Relaxed structures: Fm-3m AgBr(100) on Imma SiB3(010)

6 cells of AgBr(100) on 2 of SiB3(010), with [011] along [100]; the film is strained by +2.9% and +1.8% in the plane and −2.0% along its normal. The learned potential PET-MAD placed the film on the substrate, for up to three pairs of terminations. DFT then relaxed up to 6 Å on each side of the interface, with the rest of the substrate held and the rest of the film rigid, and the same atoms of each slab alone.

The interface (48 Ag, 192 B, 48 Br and 64 Si atoms), relaxed in r2SCAN+rVV10:
352
Lattice="0 8.3524 0 -12.3993 0 0 0 0 60.48" pbc="T T F"
Si -6.38 2.188 6.679
Si -0.181 2.188 6.679
Si -8.672 2.213 7.084
Si -2.472 2.213 7.084
Si -9.319 4.143 8.033
Si -3.119 4.143 8.033
Si -6.202 0.407 8.075
Si -0.002 0.407 8.075
B -9.257 0.926 8.568
B -3.057 0.926 8.568
B -6.242 3.218 8.563
B -0.043 3.218 8.563
B -6.247 4.951 8.732
B -0.047 4.951 8.732
B -9.27 7.538 8.699
B -3.07 7.538 8.699
B -10.704 0.028 9.038
B -4.505 0.028 9.038
B -11.004 4.169 9.043
B -4.804 4.169 9.043
B -7.66 4.168 9.146
B -1.46 4.168 9.146
B -7.855 8.35 9.144
B -1.655 8.35 9.144
B -10.282 6.888 9.945
B -4.083 6.888 9.945
B -10.263 1.465 9.987
B -8.329 1.456 10.049
B -4.063 1.465 9.987
B -2.129 1.456 10.049
B -11.429 2.712 9.985
B -5.229 2.712 9.985
B -11.456 5.649 9.956
B -7.161 5.648 10.02
B -5.256 5.649 9.956
B -0.961 5.648 10.02
B -8.34 6.876 10.012
B -2.141 6.876 10.012
B -7.17 2.706 10.065
B -0.97 2.706 10.065
B -10.971 4.192 10.862
B -4.771 4.192 10.862
B -10.735 8.346 10.856
B -7.924 8.328 10.945
B -4.536 8.346 10.856
B -1.724 8.328 10.945
B -7.587 4.184 10.951
B -1.388 4.184 10.951
B -9.332 0.897 11.409
B -3.132 0.897 11.409
B -12.37 3.274 11.41
B -6.17 3.274 11.41
B -12.374 5.107 11.411
B -6.175 5.107 11.411
B -9.339 7.417 11.4
B -3.14 7.417 11.4
Si -9.285 4.177 11.942
Si -3.085 4.177 11.942
Si -6.223 8.349 11.938
Si -0.023 8.349 11.938
Si -9.693 1.936 13.125
Si -3.494 1.936 13.125
Si -12.005 2.24 13.125
Si -5.806 2.24 13.125
Si -12.005 6.112 13.125
Si -5.806 6.112 13.125
Si -9.693 6.417 13.125
Si -3.494 6.417 13.125
Si -6.215 0 14.321
Si -0.016 0 14.321
Si -9.284 4.176 14.321
Si -3.084 4.176 14.321
B -9.315 0.926 14.846
B -3.116 0.926 14.846
B -12.383 3.25 14.846
B -6.184 3.25 14.846
B -12.383 5.103 14.846
B -6.184 5.103 14.846
B -9.315 7.426 14.846
B -3.116 7.426 14.846
B -7.912 0 15.326
B -1.712 0 15.326
B -7.587 4.176 15.326
B -1.388 4.176 15.326
B -10.718 0 15.391
B -4.519 0 15.391
B -10.98 4.176 15.391
B -4.781 4.176 15.391
B -8.337 1.463 16.24
B -2.137 1.463 16.24
B -7.162 2.713 16.24
B -0.963 2.713 16.24
B -7.162 5.639 16.24
B -0.963 5.639 16.24
B -8.337 6.89 16.24
B -2.137 6.89 16.24
B -10.262 1.463 16.28
B -4.062 1.463 16.28
B -11.437 2.713 16.28
B -5.237 2.713 16.28
B -11.437 5.639 16.28
B -5.237 5.639 16.28
B -10.262 6.89 16.28
B -4.062 6.89 16.28
B -7.881 0 17.129
B -1.681 0 17.129
B -7.619 4.176 17.129
B -1.419 4.176 17.129
B -10.687 0 17.194
B -4.488 0 17.194
B -11.011 4.176 17.194
B -4.812 4.176 17.194
B -9.284 0.926 17.674
B -3.084 0.926 17.674
B -6.215 3.25 17.674
B -0.016 3.25 17.674
B -6.215 5.103 17.674
B -0.016 5.103 17.674
B -9.284 7.426 17.674
B -3.084 7.426 17.674
Si -12.383 0 18.2
Si -6.184 0 18.2
Si -9.315 4.176 18.2
Si -3.116 4.176 18.2
Si -8.905 1.936 19.396
Si -2.706 1.936 19.396
Si -6.594 2.24 19.396
Si -0.394 2.24 19.396
Si -6.594 6.112 19.396
Si -0.394 6.112 19.396
Si -8.905 6.417 19.396
Si -2.706 6.417 19.396
Si -12.383 0 20.592
Si -6.184 0 20.592
Si -9.315 4.176 20.592
Si -3.116 4.176 20.592
B -9.284 0.926 21.117
B -3.084 0.926 21.117
B -6.215 3.25 21.117
B -0.016 3.25 21.117
B -6.215 5.103 21.117
B -0.016 5.103 21.117
B -9.284 7.426 21.117
B -3.084 7.426 21.117
B -10.687 0 21.597
B -4.488 0 21.597
B -11.011 4.176 21.597
B -4.812 4.176 21.597
B -7.881 0 21.662
B -1.681 0 21.662
B -7.619 4.176 21.662
B -1.419 4.176 21.662
B -10.262 1.463 22.511
B -4.062 1.463 22.511
B -11.437 2.713 22.511
B -5.237 2.713 22.511
B -11.437 5.639 22.511
B -5.237 5.639 22.511
B -10.262 6.89 22.511
B -4.062 6.89 22.511
B -8.337 1.463 22.551
B -2.137 1.463 22.551
B -7.162 2.713 22.551
B -0.963 2.713 22.551
B -7.162 5.639 22.551
B -0.963 5.639 22.551
B -8.337 6.89 22.551
B -2.137 6.89 22.551
B -10.718 0 23.4
B -4.519 0 23.4
B -10.98 4.176 23.4
B -4.781 4.176 23.4
B -7.912 0 23.465
B -1.712 0 23.465
B -7.587 4.176 23.465
B -1.388 4.176 23.465
B -9.315 0.926 23.945
B -3.116 0.926 23.945
B -12.383 3.25 23.945
B -6.184 3.25 23.945
B -12.383 5.103 23.945
B -6.184 5.103 23.945
B -9.315 7.426 23.945
B -3.116 7.426 23.945
Si -6.215 0 24.471
Si -0.016 0 24.471
Si -9.284 4.176 24.471
Si -3.084 4.176 24.471
Si -9.693 1.936 25.667
Si -3.494 1.936 25.667
Si -12.005 2.24 25.667
Si -5.806 2.24 25.667
Si -12.005 6.112 25.667
Si -5.806 6.112 25.667
Si -9.693 6.417 25.667
Si -3.494 6.417 25.667
Si -9.284 4.194 26.868
Si -3.075 4.182 26.867
Si -6.21 8.346 26.86
Si -0.011 8.341 26.863
B -9.32 0.915 27.372
B -3.103 0.92 27.36
B -12.383 3.26 27.386
B -6.196 3.267 27.372
B -12.383 5.113 27.418
B -6.177 5.117 27.411
B -9.308 7.411 27.399
B -3.101 7.415 27.391
B -7.912 0.006 27.86
B -1.706 0.002 27.855
B -10.98 4.179 27.937
B -7.588 4.197 27.881
B -4.782 4.176 27.921
B -1.385 4.184 27.891
B -10.711 8.338 27.929
B -4.503 8.343 27.906
B -8.355 1.48 28.749
B -2.132 1.476 28.743
B -10.264 1.459 28.799
B -4.053 1.468 28.771
B -11.435 2.706 28.812
B -7.179 2.718 28.76
B -5.248 2.704 28.78
B -0.952 2.709 28.775
B -7.138 5.644 28.821
B -5.209 5.628 28.85
B -0.962 5.635 28.829
B -10.256 6.886 28.844
B -8.316 6.902 28.804
B -4.046 6.893 28.836
B -2.126 6.904 28.8
B -11.437 5.631 28.859
B -7.851 0.043 29.648
B -10.714 0.002 29.733
B -4.49 0.029 29.695
B -1.652 0.046 29.652
B -4.785 4.133 29.725
B -11.009 4.155 29.74
B -7.617 4.163 29.691
B -1.422 4.151 29.71
B -9.281 0.885 30.141
B -3.076 0.937 30.137
B -6.218 3.229 30.154
B -0.011 3.233 30.187
B -9.265 7.457 30.227
B -3.07 7.485 30.217
B -6.179 5.051 30.272
B -0.014 5.07 30.284
Si -6.175 0.174 30.702
Si -9.316 4.251 30.743
Si 0.001 0.025 30.788
Si -3.116 3.903 30.769
Si -6.534 6.451 31.742
Si -2.497 6.422 31.824
Br -9.297 2.092 31.917
Si -8.862 6.312 31.877
Si -0.195 6.279 31.95
Ag -2.994 1.851 32.142
Ag -0.137 2.134 32.107
Ag -6.04 2.185 32.069
Ag -3.621 4.612 33.13
Br -2.825 7.942 33.648
Ag -7.788 4.324 33.676
Br -9.481 7.349 33.823
Br -5.805 6.334 33.983
Ag -12.257 5.656 34.242
Br -1.434 2.975 34.306
Br -5.396 2.796 34.438
Br -8.263 4.46 36.391
Ag -1.678 7.011 36.541
Br -11.899 0.615 36.745
Br -7.829 0.375 36.8
Ag -10.124 2.582 36.786
Br -12.031 4.999 36.787
Br -3.717 5.064 36.801
Ag -9.927 6.865 36.754
Ag -5.693 6.994 36.819
Br -3.678 0.659 36.913
Ag -1.844 2.771 36.921
Ag -6.061 2.565 36.998
Ag -11.957 0.644 39.615
Ag -7.823 0.644 39.615
Ag -3.69 0.644 39.615
Br -9.89 2.732 39.615
Br -5.757 2.732 39.615
Br -1.624 2.732 39.615
Ag -11.957 4.82 39.615
Ag -7.823 4.82 39.615
Ag -3.69 4.82 39.615
Br -9.89 6.908 39.615
Br -5.757 6.908 39.615
Br -1.624 6.908 39.615
Br -11.957 0.644 42.429
Br -7.823 0.644 42.429
Br -3.69 0.644 42.429
Ag -9.89 2.732 42.429
Ag -5.757 2.732 42.429
Ag -1.624 2.732 42.429
Br -11.957 4.82 42.429
Br -7.823 4.82 42.429
Br -3.69 4.82 42.429
Ag -9.89 6.908 42.429
Ag -5.757 6.908 42.429
Ag -1.624 6.908 42.429
Ag -11.957 0.644 45.242
Ag -7.823 0.644 45.242
Ag -3.69 0.644 45.242
Br -9.89 2.732 45.242
Br -5.757 2.732 45.242
Br -1.624 2.732 45.242
Ag -11.957 4.82 45.242
Ag -7.823 4.82 45.242
Ag -3.69 4.82 45.242
Br -9.89 6.908 45.242
Br -5.757 6.908 45.242
Br -1.624 6.908 45.242
Br -11.957 0.644 48.056
Br -7.823 0.644 48.056
Br -3.69 0.644 48.056
Ag -9.89 2.732 48.056
Ag -5.757 2.732 48.056
Ag -1.624 2.732 48.056
Br -11.957 4.82 48.056
Br -7.823 4.82 48.056
Br -3.69 4.82 48.056
Ag -9.89 6.908 48.056
Ag -5.757 6.908 48.056
Ag -1.624 6.908 48.056
Br -9.884 2.744 50.818
Br -5.751 2.744 50.818
Br -1.618 2.744 50.818
Br -9.884 6.92 50.818
Br -5.751 6.92 50.818
Br -1.618 6.92 50.818
Ag -11.944 0.657 50.987
Ag -7.811 0.657 50.987
Ag -3.677 0.657 50.987
Ag -11.944 4.833 50.987
Ag -7.811 4.833 50.987
Ag -3.677 4.833 50.987
Ag -9.886 2.745 53.562
Ag -5.753 2.745 53.562
Ag -1.62 2.745 53.562
Ag -9.886 6.921 53.562
Ag -5.753 6.921 53.562
Ag -1.62 6.921 53.562
Br -11.958 0.657 53.804
Br -7.825 0.657 53.804
Br -3.692 0.657 53.804
Br -11.958 4.833 53.804
Br -7.825 4.833 53.804
Br -3.692 4.833 53.804

The strained slab of Fm-3m AgBr(100) alone (48 Ag and 48 Br atoms), relaxed in r2SCAN+rVV10:
96
Lattice="0 8.3524 0 -12.3993 0 0 0 0 33.6" pbc="T T F"
Br -9.144 3.234 6.815
Br -5.001 3.203 6.801
Br -0.875 3.202 6.826
Br -10.558 7.393 6.792
Br -6.416 7.405 6.815
Br -2.292 7.367 6.817
Ag -11.165 1.603 7.416
Ag -7.057 1.62 7.424
Ag -2.922 1.577 7.388
Ag -8.515 5.805 7.429
Ag -4.4 5.767 7.414
Ag -0.232 5.767 7.397
Ag -9.8 2.937 9.7
Ag -5.657 2.94 9.694
Ag -1.56 2.917 9.688
Ag -9.908 7.115 9.697
Ag -5.758 7.114 9.697
Ag -1.61 7.099 9.688
Br -12.159 0.786 9.876
Br -8.035 0.777 9.875
Br -3.89 0.79 9.876
Br -11.669 4.964 9.876
Br -7.529 4.956 9.874
Br -3.402 4.965 9.877
Ag -11.916 0.815 12.642
Ag -7.783 0.815 12.642
Ag -3.65 0.815 12.642
Br -9.849 2.903 12.642
Br -5.716 2.903 12.642
Br -1.583 2.903 12.642
Ag -11.916 4.991 12.642
Ag -7.783 4.991 12.642
Ag -3.65 4.991 12.642
Br -9.849 7.079 12.642
Br -5.716 7.079 12.642
Br -1.583 7.079 12.642
Br -11.916 0.815 15.456
Br -7.783 0.815 15.456
Br -3.65 0.815 15.456
Ag -9.849 2.903 15.456
Ag -5.716 2.903 15.456
Ag -1.583 2.903 15.456
Br -11.916 4.991 15.456
Br -7.783 4.991 15.456
Br -3.65 4.991 15.456
Ag -9.849 7.079 15.456
Ag -5.716 7.079 15.456
Ag -1.583 7.079 15.456
Ag -11.916 0.815 18.269
Ag -7.783 0.815 18.269
Ag -3.65 0.815 18.269
Br -9.849 2.903 18.269
Br -5.716 2.903 18.269
Br -1.583 2.903 18.269
Ag -11.916 4.991 18.269
Ag -7.783 4.991 18.269
Ag -3.65 4.991 18.269
Br -9.849 7.079 18.269
Br -5.716 7.079 18.269
Br -1.583 7.079 18.269
Br -11.916 0.815 21.083
Br -7.783 0.815 21.083
Br -3.65 0.815 21.083
Ag -9.849 2.903 21.083
Ag -5.716 2.903 21.083
Ag -1.583 2.903 21.083
Br -11.916 4.991 21.083
Br -7.783 4.991 21.083
Br -3.65 4.991 21.083
Ag -9.849 7.079 21.083
Ag -5.716 7.079 21.083
Ag -1.583 7.079 21.083
Br -9.843 2.915 23.845
Br -5.71 2.915 23.845
Br -1.577 2.915 23.845
Br -9.843 7.091 23.845
Br -5.71 7.091 23.845
Br -1.577 7.091 23.845
Ag -11.903 0.828 24.014
Ag -7.77 0.828 24.014
Ag -3.637 0.828 24.014
Ag -11.903 5.004 24.014
Ag -7.77 5.004 24.014
Ag -3.637 5.004 24.014
Ag -9.846 2.916 26.589
Ag -5.713 2.916 26.589
Ag -1.58 2.916 26.589
Ag -9.846 7.092 26.589
Ag -5.713 7.092 26.589
Ag -1.58 7.092 26.589
Br -11.918 0.828 26.831
Br -7.785 0.828 26.831
Br -3.651 0.828 26.831
Br -11.918 5.004 26.831
Br -7.785 5.004 26.831
Br -3.651 5.004 26.831
